Relaxed crystal structures

CaAuZn (Pnma), relaxed in r2SCAN:
{"group": "Pnma", "cell": {"a": 7.186, "b": 4.513, "c": 7.797}, "sites": [["Ca", "4c", 0.0085, 0.25, 0.1957], ["Au", "4c", 0.2896, 0.25, 0.9003], ["Zn", "4c", 0.171, 0.25, 0.5771]]}

LiZnGa (P63/mmc), relaxed in r2SCAN:
{"group": "P6_3/mmc", "cell": {"a": 4.337, "c": 5.715}, "sites": [["Li", "2a", 0, 0, 0], ["Zn", "2c", "1/3", "2/3", 0.25], ["Ga", "2d", "1/3", "2/3", 0.75]]}

LiZn2 (P6/mmm), relaxed in r2SCAN:
{"group": "P6/mmm", "cell": {"a": 4.346, "c": 2.683}, "sites": [["Li", "1a", 0, 0, 0], ["Zn", "2d", "1/3", "2/3", 0.5]]}

LiZn2 (Cmcm), relaxed in r2SCAN:
{"group": "Cmcm", "cell": {"a": 4.328, "b": 8.873, "c": 4.291}, "sites": [["Li", "4c", 0, 0.0861, 0.25], ["Zn", "4c", 0, 0.4155, 0.25], ["Zn", "4c", 0, 0.7471, 0.25]]}

LiZnGa (Pnma), relaxed in r2SCAN:
{"group": "Pnma", "cell": {"a": 5.154, "b": 4.302, "c": 8.078}, "sites": [["Li", "4c", 0.3839, 0.25, 0.3444], ["Zn", "4c", 0.3345, 0.25, -0.0044], ["Ga", "4c", 0.2744, 0.25, 0.6712]]}

LiZnIn (Pnma), relaxed in r2SCAN:
{"group": "Pnma", "cell": {"a": 5.494, "b": 4.539, "c": 8.689}, "sites": [["Li", "4c", 0.3795, 0.25, 0.3486], ["Zn", "4c", 0.3324, 0.25, -0.003], ["In", "4c", 0.2761, 0.25, 0.6679]]}

MgHgZn (P63/mmc), relaxed in r2SCAN:
{"group": "P6_3/mmc", "cell": {"a": 4.557, "c": 6.314}, "sites": [["Mg", "2a", 0, 0, 0], ["Hg", "2c", "1/3", "2/3", 0.25], ["Zn", "2d", "1/3", "2/3", 0.75]]}

LiCdZn (Pnma), relaxed in r2SCAN:
{"group": "Pnma", "cell": {"a": 4.803, "b": 4.568, "c": 9.159}, "sites": [["Li", "4c", 0.3102, 0.25, 0.344], ["Zn", "4c", 0.3239, 0.25, -0.0032], ["Cd", "4c", 0.3105, 0.25, 0.6597]]}

LiHgZn (Pnma), relaxed in r2SCAN:
{"group": "Pnma", "cell": {"a": 5.414, "b": 4.462, "c": 8.538}, "sites": [["Li", "4c", 0.3868, 0.25, 0.3345], ["Zn", "4c", 0.3395, 0.25, -0.0116], ["Hg", "4c", 0.2905, 0.25, 0.6575]]}
